Relaxed structures: I4/mmm La2O2Te(101) on Pnma SrY2O4(100)

3 cells of La2O2Te(101) on 2 of SrY2O4(100), with [1-1-1] along [010]; the film is strained by +0.6% and −4.8% in the plane and +1.6% along its normal. The learned potential PET-MAD placed the film on the substrate, for up to three pairs of terminations. DFT then relaxed up to 6 Å on each side of the interface, with the rest of the substrate held and the rest of the film rigid, and the same atoms of each slab alone.

The interface (30 La, 94 O, 16 Sr, 15 Te and 32 Y atoms), relaxed in r2SCAN+rVV10:
187
Lattice="-6.8076 0 0 -3.4038 -11.8885 0 0 0 53.76" pbc="T T F"
Sr -7.655 -9.971 7.173
Sr -4.251 -9.971 7.173
O -5.956 -8.257 7.411
O -2.552 -8.257 7.411
O -9.362 -11.665 8.076
O -5.958 -11.665 8.076
Y -7.66 -7.233 8.631
Y -4.256 -7.233 8.631
O -7.658 -5.085 8.788
O -4.254 -5.085 8.788
Y -4.253 -1.285 8.795
Y -0.85 -1.285 8.795
O -5.955 -2.432 9.412
O -2.552 -2.432 9.412
O -7.658 -9.36 9.609
O -4.254 -9.36 9.609
Y -5.956 -4.607 10.071
Y -2.552 -4.607 10.071
O -5.957 -6.919 10.204
O -2.553 -6.919 10.204
Y -9.36 -10.531 10.266
Y -5.956 -10.531 10.266
O -4.256 -0.234 10.681
O -0.853 -0.234 10.681
O -7.658 -3.831 11.587
O -4.254 -3.831 11.587
Sr -7.658 -7.657 11.953
Sr -4.254 -7.657 11.953
Sr -5.957 -1.87 11.961
Sr -2.553 -1.87 11.961
O -9.361 -9.824 12.35
O -5.957 -9.824 12.35
O -5.957 -6.177 13.201
O -2.553 -6.177 13.201
Y -7.659 -10.559 13.691
Y -4.255 -10.559 13.691
Y -7.659 -4.63 13.697
Y -4.255 -4.63 13.697
O -4.255 -0.922 13.718
O -0.851 -0.922 13.718
O -5.957 -3.371 14.32
O -2.553 -3.371 14.32
O -7.659 -8.517 14.618
O -4.255 -8.517 14.618
O -9.361 -10.966 15.22
O -5.957 -10.966 15.22
Y -5.957 -7.259 15.242
Y -2.553 -7.259 15.242
Y -5.957 -1.329 15.248
Y -2.553 -1.329 15.248
O -7.659 -5.712 15.738
O -4.255 -5.712 15.738
O -4.255 -2.088 16.591
O -0.851 -2.088 16.591
Sr -7.659 -10.105 17
Sr -4.255 -10.105 17
Sr -5.957 -4.161 16.954
Sr -2.553 -4.161 16.954
O -5.957 -8.032 17.363
O -2.553 -8.032 17.363
O -9.361 -11.656 18.216
O -5.957 -11.656 18.216
Y -7.659 -7.273 18.706
Y -4.255 -7.273 18.706
O -7.659 -5.022 18.734
O -4.255 -5.022 18.734
Y -4.255 -1.315 18.712
Y -0.851 -1.315 18.712
O -5.957 -2.573 19.336
O -2.553 -2.573 19.336
O -7.659 -9.315 19.633
O -4.255 -9.315 19.633
O -5.957 -6.867 20.235
O -2.553 -6.867 20.235
Y -9.361 -10.574 20.257
Y -5.957 -10.574 20.257
Y -5.957 -4.615 20.263
Y -2.553 -4.615 20.263
O -4.255 -0.233 20.753
O -0.851 -0.233 20.753
O -7.661 -3.86 21.582
O -4.25 -3.861 21.607
Sr -5.954 -1.745 21.922
Sr -7.685 -7.801 21.997
Sr -4.238 -7.767 22.005
Sr -2.551 -1.715 21.989
O -9.348 -9.824 22.406
O -5.979 -9.786 22.416
O -5.945 -6.201 23.252
O -2.579 -6.151 23.267
Y -7.699 -4.644 23.649
Y -4.213 -4.62 23.667
O -4.218 -0.863 23.736
O -0.849 -0.887 23.715
Y -7.655 -10.491 23.941
Y -4.263 -10.494 23.857
O -5.955 -3.394 24.224
O -2.541 -3.359 24.358
O -7.71 -8.378 24.545
O -4.229 -8.364 24.519
Y -5.982 -7.303 25.118
Y -5.938 -1.285 25.126
O -5.921 -10.955 25.232
Y -2.518 -1.221 25.316
O -9.444 -10.94 25.445
Y -2.558 -7.262 25.394
O -7.638 -5.714 25.726
O -4.302 -5.744 25.925
Sr -6.008 -4.183 26.542
O -4.295 -2.102 26.479
O -0.644 -2.125 26.555
Sr -2.464 -3.876 26.939
O -3.012 -7.928 27.551
La -3.26 -10.204 27.892
La -4.422 -6.379 28.506
La -5.58 -1.957 28.5
O -8.581 -11.673 28.657
O -4.149 -4.037 28.65
Te -6.142 -8.864 29.446
Te -7.316 -4.92 29.588
Te -1.639 -0.869 29.717
O -9.538 -9.755 30.503
O -3.747 -6.082 30.645
O -4.931 -1.93 30.7
La -7.878 -11.46 30.861
La -3.353 -3.667 30.881
La -8.885 -7.674 31.056
La -4.309 -10.374 32.214
La -5.425 -6.423 32.306
La -6.587 -2.406 32.289
O -3.773 -8.086 32.631
O -4.936 -4.142 32.583
O -6.065 -0.093 32.595
Te -7.204 -9.145 33.599
Te -1.531 -5.183 33.599
Te -2.666 -1.22 33.599
O -3.8 -10.22 34.595
O -4.934 -6.258 34.595
O -6.069 -2.295 34.595
La -8.976 -11.887 34.937
La -3.303 -7.924 34.937
La -4.438 -3.961 34.937
La -5.414 -10.718 36.252
La -6.549 -6.756 36.252
La -0.876 -2.793 36.252
O -4.923 -8.418 36.592
O -6.057 -4.455 36.592
O -0.384 -0.492 36.592
Te -8.329 -9.502 37.584
Te -2.656 -5.54 37.584
Te -3.79 -1.577 37.584
O -4.924 -10.578 38.58
O -6.059 -6.615 38.58
O -7.193 -2.652 38.58
La -4.427 -8.281 38.923
La -5.562 -4.318 38.923
La -6.697 -0.355 38.923
La -6.539 -11.075 40.238
La -7.673 -7.113 40.238
La -2 -3.15 40.238
O -6.047 -8.775 40.578
O -7.182 -4.812 40.578
O -1.509 -0.849 40.578
Te -9.453 -9.86 41.57
Te -3.78 -5.897 41.57
Te -4.915 -1.934 41.57
O -6.044 -10.923 42.557
O -7.178 -6.961 42.557
O -1.505 -2.998 42.557
La -5.509 -8.619 42.851
La -6.644 -4.656 42.851
La -0.971 -0.693 42.851
La -7.657 -11.396 44.26
La -8.792 -7.433 44.26
La -3.119 -3.47 44.26
O -7.122 -9.09 44.523
O -8.257 -5.127 44.523
O -2.584 -1.164 44.523
Te -3.655 -10.156 45.587
Te -4.789 -6.194 45.587
Te -5.924 -2.231 45.587
O -6.877 -11.16 46.5
O -8.011 -7.197 46.5
O -2.338 -3.234 46.5
La -6.508 -8.908 46.656
La -7.642 -4.945 46.656
La -1.969 -0.983 46.656

The strained slab of I4/mmm La2O2Te(101) alone (30 La, 30 O and 15 Te atoms), relaxed in r2SCAN+rVV10:
75
Lattice="-6.8076 0 0 -3.4038 -11.8885 0 0 0 32" pbc="T T F"
La -3.332 -10.105 6.905
La -4.467 -6.142 6.905
La -5.601 -2.179 6.905
O -8.64 -11.817 7.033
O -2.968 -7.854 7.033
O -4.102 -3.891 7.032
Te -6.151 -8.848 8.014
Te -7.286 -4.884 8.014
Te -1.613 -0.922 8.014
O -9.511 -9.916 9.031
O -3.838 -5.953 9.031
O -4.973 -1.99 9.031
La -7.843 -11.575 9.285
La -8.978 -7.612 9.285
La -3.305 -3.65 9.286
La -4.319 -10.384 10.712
La -5.454 -6.421 10.712
La -6.588 -2.458 10.712
O -3.781 -8.081 11.016
O -4.916 -4.118 11.017
O -6.05 -0.155 11.016
Te -7.196 -9.155 12.01
Te -1.523 -5.192 12.01
Te -2.658 -1.229 12.01
O -3.792 -10.23 13.006
O -4.926 -6.267 13.006
O -6.061 -2.304 13.006
La -3.295 -7.934 13.348
La -4.43 -3.971 13.348
La -5.564 -0.008 13.348
La -5.406 -10.728 14.663
La -6.541 -6.765 14.663
La -0.868 -2.802 14.663
O -4.915 -8.427 15.003
O -6.049 -4.464 15.003
O -0.376 -0.502 15.003
Te -8.321 -9.512 15.995
Te -2.648 -5.549 15.995
Te -3.783 -1.586 15.995
O -4.916 -10.587 16.991
O -6.051 -6.624 16.991
O -7.186 -2.662 16.991
La -4.42 -8.291 17.334
La -5.554 -4.328 17.334
La -6.689 -0.365 17.334
La -6.531 -11.085 18.649
La -7.665 -7.122 18.649
La -1.992 -3.159 18.649
O -6.039 -8.784 18.989
O -7.174 -4.822 18.989
O -1.501 -0.859 18.989
Te -9.445 -9.869 19.98
Te -3.773 -5.906 19.98
Te -4.907 -1.944 19.98
O -6.036 -10.933 20.968
O -7.17 -6.97 20.968
O -1.497 -3.007 20.968
La -5.501 -8.628 21.262
La -6.636 -4.666 21.262
La -0.963 -0.703 21.262
La -7.649 -11.406 22.671
La -8.784 -7.443 22.671
La -3.111 -3.48 22.671
O -7.114 -9.1 22.934
O -8.249 -5.137 22.934
O -2.576 -1.174 22.934
Te -3.647 -10.166 23.998
Te -4.782 -6.203 23.998
Te -5.916 -2.24 23.998
O -6.869 -11.17 24.911
O -8.004 -7.207 24.911
O -2.331 -3.244 24.911
La -6.5 -8.918 25.067
La -7.634 -4.955 25.067
La -1.961 -0.992 25.067
